Relaxed structures: Fd-3m NdMg2(110) on Immm K2PtS2(011)

2 cells of NdMg2(110) on 5 of K2PtS2(011), with [1-10] along [11-1]; the film is strained by +2.1% and −2.5% in the plane and +0.3% along its normal. The learned potential PET-MAD placed the film on the substrate, for up to three pairs of terminations. DFT then relaxed up to 6 Å on each side of the interface, with the rest of the substrate held and the rest of the film rigid, and the same atoms of each slab alone.

The interface (40 K, 32 Mg, 16 Nd, 20 Pt and 40 S atoms), relaxed in r2SCAN+rVV10:
148
Lattice="1.8051 5.8401 0 -16.2456 5.8401 0 0 0 46.08" pbc="T T F"
K -0.001 1.288 6.513
K -12.636 7.128 6.513
K -9.026 7.128 6.513
K -5.416 7.128 6.513
K -1.806 7.128 6.513
S -9.029 3.858 6.879
S -5.419 3.858 6.879
S -1.809 3.858 6.879
S -14.444 9.698 6.879
S -10.834 9.698 6.879
Pt -10.836 4.74 8.123
Pt -7.226 4.74 8.123
Pt -3.615 4.74 8.123
Pt -0.005 4.74 8.123
Pt -12.641 10.58 8.123
S -12.639 5.673 9.348
S -9.029 5.673 9.348
S -5.419 5.673 9.348
S -1.809 5.673 9.348
S -14.445 11.513 9.348
K -5.416 2.476 9.881
K -1.806 2.476 9.881
K -14.442 8.316 9.881
K -10.831 8.316 9.881
K -7.221 8.316 9.881
K -14.441 5.433 12.001
K -10.83 5.433 12.001
K -7.22 5.433 12.001
K -3.61 5.433 12.001
K 0 5.433 12.001
S -3.61 2.225 12.507
S 0 2.225 12.507
S -12.635 8.065 12.507
S -9.025 8.065 12.507
S -5.415 8.065 12.507
Pt -5.415 3.152 13.73
Pt -1.805 3.152 13.73
Pt -14.441 8.993 13.73
Pt -10.83 8.993 13.73
Pt -7.22 8.993 13.73
S -10.83 4.08 14.954
S -7.22 4.08 14.954
S -3.61 4.08 14.954
S 0 4.08 14.954
S -12.635 9.92 14.954
K 0 0.871 15.46
K -12.636 6.712 15.46
K -9.025 6.712 15.46
K -5.415 6.712 15.46
K -1.805 6.712 15.46
K -9.025 3.857 17.624
K -5.415 3.857 17.624
K -1.805 3.857 17.624
K -14.441 9.697 17.624
K -10.83 9.697 17.624
S -1.805 0.648 18.13
S -14.441 6.489 18.13
S -10.83 6.489 18.13
S -7.22 6.489 18.13
S -3.61 6.489 18.13
Pt -3.61 1.576 19.354
Pt 0 1.576 19.354
Pt -12.636 7.416 19.354
Pt -9.025 7.416 19.354
Pt -5.415 7.416 19.354
S -5.415 2.504 20.577
S -1.805 2.504 20.577
S -14.441 8.344 20.577
S -10.83 8.344 20.577
S -7.22 8.344 20.577
K -10.83 5.135 21.083
K -7.22 5.135 21.083
K -3.61 5.135 21.083
K 0 5.135 21.083
K -12.636 10.976 21.083
K -9.024 8.005 23.14
K -0.029 2.275 23.169
K -5.378 8.043 23.183
K -12.645 8.067 23.151
K -3.587 2.284 23.273
S -5.404 4.95 23.748
S -1.764 5.025 23.748
S -9.05 4.918 23.765
S -12.612 4.995 23.783
S -14.414 10.941 23.792
Pt -7.242 5.659 25.122
Pt -3.604 5.799 25.114
Pt -0.014 5.873 25.138
Pt -10.83 5.716 25.207
Pt -14.361 5.788 25.218
K -14.403 9.022 26.063
K -7.297 8.919 26.166
K -10.748 8.994 26.214
K -5.554 3.256 26.404
K -1.663 3.472 26.422
S -1.826 6.725 26.44
S -5.453 6.481 26.454
S 0.029 0.646 26.636
S -9.008 6.355 26.604
S -12.551 6.516 26.673
Nd -10.934 5.194 28.774
Nd -4.052 5.754 28.792
Mg 1.506 5.041 28.898
Mg -7.507 5.347 28.884
Mg 0.473 2.069 29.025
Nd -2.89 1.538 29.084
Nd -12.38 8.154 29.149
Mg -6.527 8.226 29.245
Mg -5.785 3.075 30.274
Mg -1.121 4.315 30.284
Mg -9.168 7.599 30.308
Mg -14.097 5.72 30.404
Nd -0.895 1.114 31.926
Mg -3.486 3.714 31.937
Nd -9.03 4.268 31.869
Nd -6.057 6.277 31.884
Mg -2.608 6.622 31.941
Nd -14.297 9.199 31.864
Mg -10.706 9.579 31.929
Mg -11.615 6.646 31.961
Mg -5.992 3.02 33.397
Mg -1.023 4.445 33.411
Mg -14.108 5.927 33.436
Mg -9.114 7.424 33.42
Mg 0.568 2.275 34.946
Mg -7.555 5.195 34.946
Mg 1.473 5.191 34.94
Mg -6.65 8.111 34.94
Nd -2.957 1.879 34.979
Nd -11.08 4.799 34.979
Nd -4.029 5.591 34.984
Nd -12.151 8.511 34.984
Mg -5.99 2.991 36.494
Mg -0.995 4.476 36.497
Mg -14.113 5.911 36.494
Mg -9.117 7.396 36.497
Nd -0.844 1.244 38.01
Nd -8.967 4.164 38.01
Nd -6.145 6.221 38.007
Nd -14.268 9.142 38.007
Mg -3.491 3.728 38.062
Mg -11.614 6.648 38.062
Mg -2.595 6.65 38.092
Mg -10.718 9.57 38.092
Mg -6.135 3.01 39.534
Mg -0.854 4.451 39.532
Mg -14.258 5.93 39.534
Mg -8.977 7.371 39.532

The strained slab of Fd-3m NdMg2(110) alone (32 Mg and 16 Nd atoms), relaxed in r2SCAN+rVV10:
48
Lattice="1.8051 5.8401 0 -16.2456 5.8401 0 0 0 24" pbc="T T F"
Mg -7.33 5.003 6.735
Mg -15.453 7.923 6.735
Mg -6.428 7.924 6.7
Mg -14.55 10.843 6.7
Nd -2.651 1.675 6.892
Nd -10.776 4.594 6.89
Nd -3.885 5.41 6.889
Nd -12.006 8.332 6.888
Mg -5.703 2.787 8.104
Mg -0.834 4.3 8.104
Mg -13.825 5.707 8.104
Mg -8.957 7.22 8.104
Nd -0.667 1.018 9.677
Mg -3.269 3.544 9.718
Nd -8.789 3.937 9.678
Nd -5.87 6.069 9.676
Mg -11.392 6.464 9.717
Mg -2.367 6.463 9.737
Nd -13.993 8.991 9.677
Mg -10.489 9.384 9.737
Mg -5.758 2.817 11.223
Mg -0.78 4.271 11.224
Mg -13.88 5.738 11.223
Mg -8.903 7.191 11.223
Mg -7.331 5.004 12.743
Mg -15.453 7.924 12.743
Mg -6.426 7.92 12.738
Mg -14.549 10.841 12.738
Nd -2.733 1.688 12.777
Nd -10.856 4.608 12.777
Nd -3.805 5.401 12.782
Nd -11.927 8.321 12.782
Mg -5.766 2.8 14.292
Mg -0.77 4.286 14.295
Mg -13.889 5.72 14.292
Mg -8.893 7.206 14.295
Nd -0.62 1.053 15.808
Nd -8.743 3.973 15.808
Nd -5.921 6.031 15.805
Nd -14.044 8.951 15.805
Mg -3.267 3.537 15.86
Mg -11.39 6.457 15.86
Mg -2.371 6.46 15.89
Mg -10.494 9.38 15.89
Mg -5.911 2.82 17.332
Mg -0.63 4.261 17.33
Mg -14.034 5.739 17.332
Mg -8.753 7.181 17.33

The interface (40 K, 32 Mg, 16 Nd, 20 Pt and 40 S atoms), relaxed in r2SCAN+rVV10:
148
Lattice="1.8051 5.8401 0 -16.2456 5.8401 0 0 0 48" pbc="T T F"
K -0.001 1.288 7.207
K -12.636 7.128 7.207
K -9.026 7.128 7.207
K -5.416 7.128 7.207
K -1.806 7.128 7.207
S -9.029 3.858 7.572
S -5.419 3.858 7.572
S -1.809 3.858 7.572
S -14.444 9.698 7.572
S -10.834 9.698 7.572
Pt -10.836 4.74 8.817
Pt -7.226 4.74 8.817
Pt -3.615 4.74 8.817
Pt -0.005 4.74 8.817
Pt -12.641 10.58 8.817
S -12.639 5.673 10.042
S -9.029 5.673 10.042
S -5.419 5.673 10.042
S -1.809 5.673 10.042
S -14.445 11.513 10.042
K -5.416 2.476 10.575
K -1.806 2.476 10.575
K -14.442 8.316 10.575
K -10.831 8.316 10.575
K -7.221 8.316 10.575
K -14.441 5.433 12.694
K -10.83 5.433 12.694
K -7.22 5.433 12.694
K -3.61 5.433 12.694
K 0 5.433 12.694
S -3.61 2.225 13.2
S 0 2.225 13.2
S -12.635 8.065 13.2
S -9.025 8.065 13.2
S -5.415 8.065 13.2
Pt -5.415 3.152 14.424
Pt -1.805 3.152 14.424
Pt -14.441 8.993 14.424
Pt -10.83 8.993 14.424
Pt -7.22 8.993 14.424
S -10.83 4.08 15.648
S -7.22 4.08 15.648
S -3.61 4.08 15.648
S 0 4.08 15.648
S -12.635 9.92 15.648
K 0 0.871 16.154
K -12.636 6.712 16.154
K -9.025 6.712 16.154
K -5.415 6.712 16.154
K -1.805 6.712 16.154
K -9.025 3.857 18.318
K -5.415 3.857 18.318
K -1.805 3.857 18.318
K -14.441 9.697 18.318
K -10.83 9.697 18.318
S -1.805 0.648 18.824
S -14.441 6.489 18.824
S -10.83 6.489 18.824
S -7.22 6.489 18.824
S -3.61 6.489 18.824
Pt -3.61 1.576 20.047
Pt 0 1.576 20.047
Pt -12.636 7.416 20.047
Pt -9.025 7.416 20.047
Pt -5.415 7.416 20.047
S -5.415 2.504 21.271
S -1.805 2.504 21.271
S -14.441 8.344 21.271
S -10.83 8.344 21.271
S -7.22 8.344 21.271
K -10.83 5.135 21.777
K -7.22 5.135 21.777
K -3.61 5.135 21.777
K 0 5.135 21.777
K -12.636 10.976 21.777
K -3.649 2.198 23.935
K 0.006 2.168 23.891
K -12.645 8.049 23.854
K -5.387 8.019 23.888
K -9.004 8.127 23.876
S -1.789 4.892 24.446
S -12.617 4.981 24.369
S -8.98 5.053 24.363
S -5.441 4.878 24.469
S -14.461 10.719 24.513
Pt -3.634 5.713 25.742
Pt -10.814 5.785 25.723
Pt -14.448 5.689 25.811
Pt -7.207 5.829 25.779
Pt -0.008 5.659 25.888
K -8.806 3.326 26.835
K -11.01 9.066 26.805
K -1.824 3.083 26.938
S -9.058 6.625 27.089
S -5.326 6.595 27.135
S -1.964 6.632 27.115
S -12.567 6.411 27.161
K -14.389 8.927 27.163
S 0.02 0.532 27.285
K -5.461 3.489 27.391
Mg -0.419 5.459 28.748
Mg -8.97 8.161 29.114
Nd -10.963 5.668 29.539
Nd -3.623 6.298 29.65
Mg -15.888 6.082 29.992
Mg -7.147 5.979 30.249
Mg -8.075 3.06 30.364
Mg -15.219 9.039 30.427
Nd -2.322 2.76 30.576
Nd -11.711 9.254 30.627
Mg -5.449 3.777 31.515
Mg -0.539 5.422 31.696
Mg -13.6 6.727 31.715
Mg -8.684 8.147 31.882
Nd -8.598 4.954 33.225
Nd -5.538 7.063 33.235
Nd -13.769 10.047 33.235
Mg -3.952 1.662 33.262
Nd -0.411 2.044 33.286
Mg -12.031 4.582 33.28
Mg -3.059 4.594 33.254
Mg -11.168 7.46 33.345
Mg -5.521 3.836 34.764
Mg -0.56 5.289 34.769
Mg -13.644 6.756 34.764
Mg -8.683 8.209 34.769
Mg -8.021 3.106 36.314
Mg -16.143 6.026 36.314
Mg -7.108 6.032 36.315
Nd -3.585 6.425 36.33
Mg -15.231 8.952 36.315
Nd -11.708 9.345 36.33
Nd -2.479 2.696 36.389
Nd -10.602 5.615 36.389
Mg -5.58 3.85 37.846
Mg -13.703 6.77 37.846
Mg -0.551 5.304 37.938
Mg -8.674 8.224 37.938
Nd -0.452 2.067 39.303
Nd -8.575 4.987 39.303
Mg -4.022 1.676 39.389
Mg -12.145 4.596 39.389
Mg -3.085 4.585 39.409
Nd -5.718 7.072 39.387
Mg -11.208 7.505 39.409
Nd -13.841 9.992 39.387
Mg -5.722 3.876 40.849
Mg -13.845 6.796 40.849

The strained slab of Fd-3m NdMg2(110) alone (32 Mg and 16 Nd atoms), relaxed in r2SCAN+rVV10:
48
Lattice="1.8051 5.8401 0 -16.2456 5.8401 0 0 0 25.6" pbc="T T F"
Mg -0.701 5.339 6.796
Mg -8.823 8.259 6.796
Mg -7.952 3.09 8.196
Mg -16.075 6.01 8.196
Mg -7.095 6.032 8.215
Mg -15.218 8.952 8.215
Nd -2.46 2.687 8.284
Nd -10.583 5.607 8.284
Nd -3.563 6.377 8.418
Nd -11.686 9.297 8.418
Mg -5.476 3.807 9.688
Mg -13.599 6.727 9.688
Mg -0.537 5.293 9.777
Mg -8.66 8.213 9.777
Nd -0.387 2.027 11.243
Nd -8.51 4.947 11.243
Nd -5.599 7.073 11.247
Nd -13.722 9.993 11.247
Mg -3.898 1.632 11.299
Mg -3.009 4.534 11.285
Mg -12.021 4.552 11.299
Mg -11.132 7.455 11.285
Mg -5.474 3.813 12.785
Mg -0.514 5.266 12.791
Mg -13.597 6.734 12.785
Mg -8.637 8.186 12.791
Mg -7.974 3.083 14.335
Mg -16.097 6.003 14.335
Mg -7.061 6.009 14.336
Mg -15.184 8.929 14.336
Nd -2.433 2.673 14.41
Nd -10.556 5.593 14.41
Nd -3.538 6.402 14.351
Nd -11.661 9.322 14.351
Mg -5.534 3.827 15.867
Mg -13.656 6.747 15.867
Mg -0.505 5.281 15.959
Mg -8.627 8.201 15.959
Nd -0.406 2.044 17.324
Nd -8.528 4.964 17.324
Mg -3.976 1.653 17.41
Mg -12.099 4.573 17.41
Mg -3.038 4.563 17.43
Nd -5.671 7.049 17.408
Mg -11.161 7.483 17.43
Nd -13.794 9.969 17.408
Mg -5.675 3.853 18.87
Mg -13.798 6.773 18.87

The interface (40 K, 32 Mg, 16 Nd, 20 Pt and 40 S atoms), relaxed in r2SCAN+rVV10:
148
Lattice="1.8051 5.8401 0 -16.2456 5.8401 0 0 0 46.08" pbc="T T F"
K -0.001 1.288 6.68
K -12.636 7.128 6.68
K -9.026 7.128 6.68
K -5.416 7.128 6.68
K -1.806 7.128 6.68
S -9.029 3.858 7.046
S -5.419 3.858 7.046
S -1.809 3.858 7.046
S -14.444 9.698 7.046
S -10.834 9.698 7.046
Pt -10.836 4.74 8.291
Pt -7.226 4.74 8.291
Pt -3.615 4.74 8.291
Pt -0.005 4.74 8.291
Pt -12.641 10.58 8.291
S -12.639 5.673 9.516
S -9.029 5.673 9.516
S -5.419 5.673 9.516
S -1.809 5.673 9.516
S -14.445 11.513 9.516
K -5.416 2.476 10.048
K -1.806 2.476 10.048
K -14.442 8.316 10.048
K -10.831 8.316 10.048
K -7.221 8.316 10.048
K -14.441 5.433 12.168
K -10.83 5.433 12.168
K -7.22 5.433 12.168
K -3.61 5.433 12.168
K 0 5.433 12.168
S -3.61 2.225 12.674
S 0 2.225 12.674
S -12.635 8.065 12.674
S -9.025 8.065 12.674
S -5.415 8.065 12.674
Pt -5.415 3.152 13.898
Pt -1.805 3.152 13.898
Pt -14.441 8.993 13.898
Pt -10.83 8.993 13.898
Pt -7.22 8.993 13.898
S -10.83 4.08 15.121
S -7.22 4.08 15.121
S -3.61 4.08 15.121
S 0 4.08 15.121
S -12.635 9.92 15.121
K 0 0.871 15.627
K -12.636 6.712 15.627
K -9.025 6.712 15.627
K -5.415 6.712 15.627
K -1.805 6.712 15.627
K -9.025 3.857 17.791
K -5.415 3.857 17.791
K -1.805 3.857 17.791
K -14.441 9.697 17.791
K -10.83 9.697 17.791
S -1.805 0.648 18.297
S -14.441 6.489 18.297
S -10.83 6.489 18.297
S -7.22 6.489 18.297
S -3.61 6.489 18.297
Pt -3.61 1.576 19.521
Pt 0 1.576 19.521
Pt -12.636 7.416 19.521
Pt -9.025 7.416 19.521
Pt -5.415 7.416 19.521
S -5.415 2.504 20.745
S -1.805 2.504 20.745
S -14.441 8.344 20.745
S -10.83 8.344 20.745
S -7.22 8.344 20.745
K -10.83 5.135 21.251
K -7.22 5.135 21.251
K -3.61 5.135 21.251
K 0 5.135 21.251
K -12.636 10.976 21.251
K -3.604 2.252 23.401
K 0.019 2.301 23.391
K -9.069 8.02 23.379
K -5.401 7.998 23.373
K -12.635 8.195 23.43
S -1.781 4.951 23.839
S -5.448 4.843 23.883
S -12.629 5.076 23.878
S -14.418 10.842 23.924
S -9.046 4.835 23.965
Pt -3.626 5.73 25.136
Pt -10.804 5.817 25.221
Pt -14.433 5.944 25.183
Pt -0.012 5.856 25.158
Pt -7.228 5.609 25.282
S -0.049 0.954 26.414
S -12.57 6.878 26.4
S -1.87 6.62 26.475
K -7.224 8.803 26.52
K -1.854 3.43 26.564
S -5.359 6.409 26.561
S -9.025 6.292 26.711
K -10.741 9.524 26.736
K -5.549 3.261 26.772
K -14.474 9.389 26.83
Mg -3.712 5.73 28.605
Mg -0.95 0.871 28.807
Mg -9.582 4.985 28.94
Mg -12.033 7.392 28.906
Mg -6.568 4.937 30.236
Mg -5.486 7.869 30.272
Nd -3.84 2.381 30.382
Mg -14.68 7.444 30.446
Mg -13.836 10.342 30.394
Nd -1.019 4.132 30.547
Nd -9.002 7.72 30.458
Nd -12.269 4.798 30.761
Mg -3.997 5.545 31.76
Mg -0.949 0.968 31.861
Mg -8.963 4.187 31.872
Mg -12.219 8.155 31.922
Nd -6.975 6.586 33.332
Nd -5.981 2.899 33.412
Nd 1.06 3.621 33.444
Mg -1.577 6.184 33.425
Mg -2.481 3.248 33.459
Nd -14.178 5.744 33.47
Mg -10.559 6.174 33.477
Mg -9.653 9.06 33.526
Mg -0.876 1.055 34.922
Mg -8.999 3.975 34.922
Mg -4.032 5.442 34.927
Mg -12.155 8.362 34.927
Mg -5.614 7.632 36.44
Mg -13.737 10.552 36.44
Nd -3.941 2.203 36.541
Nd -0.969 4.295 36.537
Mg -6.515 4.708 36.45
Nd -12.063 5.123 36.541
Nd -9.092 7.215 36.537
Mg -14.638 7.628 36.45
Mg -0.812 1.056 38.077
Mg -8.935 3.976 38.077
Mg -4.088 5.442 38.066
Mg -12.211 8.363 38.066
Nd -5.955 2.803 39.367
Mg -2.454 3.25 39.448
Nd 1.055 3.692 39.373
Nd -14.078 5.723 39.367
Mg -10.576 6.17 39.448
Nd -7.068 6.612 39.373
Mg -1.549 6.171 39.471
Mg -9.672 9.091 39.471

The strained slab of Fd-3m NdMg2(110) alone (32 Mg and 16 Nd atoms), relaxed in r2SCAN+rVV10:
48
Lattice="1.8051 5.8401 0 -16.2456 5.8401 0 0 0 24" pbc="T T F"
Mg -1.178 1.046 6.722
Mg -9.299 3.967 6.721
Mg -3.741 5.335 6.722
Mg -11.867 8.255 6.722
Mg -6.52 4.651 8.13
Mg -14.644 7.571 8.13
Mg -5.618 7.571 8.114
Mg -13.741 10.491 8.115
Nd -3.91 2.155 8.355
Nd -1.008 4.226 8.355
Nd -12.032 5.074 8.355
Nd -9.133 7.147 8.355
Mg -0.865 0.996 9.746
Mg -8.988 3.915 9.745
Mg -4.053 5.386 9.747
Mg -12.176 8.306 9.747
Nd -6 2.798 11.231
Nd 1.084 3.585 11.229
Nd -14.123 5.718 11.229
Nd -7.04 6.504 11.228
Mg -2.459 3.191 11.325
Mg -10.582 6.111 11.325
Mg -1.557 6.112 11.301
Mg -9.679 9.031 11.301
Mg -0.88 0.997 12.785
Mg -9.002 3.917 12.785
Mg -4.035 5.384 12.791
Mg -12.158 8.304 12.791
Mg -6.519 4.651 14.314
Mg -14.642 7.571 14.314
Mg -5.618 7.574 14.303
Mg -13.74 10.495 14.303
Nd -3.944 2.145 14.404
Nd -0.973 4.238 14.4
Nd -12.067 5.065 14.404
Nd -9.096 7.158 14.4
Mg -0.816 0.998 15.94
Mg -8.938 3.918 15.94
Mg -4.092 5.385 15.929
Mg -12.214 8.305 15.929
Nd -5.958 2.745 17.23
Nd 1.052 3.634 17.236
Nd -14.081 5.665 17.23
Nd -7.071 6.554 17.236
Mg -2.457 3.193 17.312
Mg -10.58 6.113 17.312
Mg -1.553 6.113 17.335
Mg -9.675 9.033 17.335
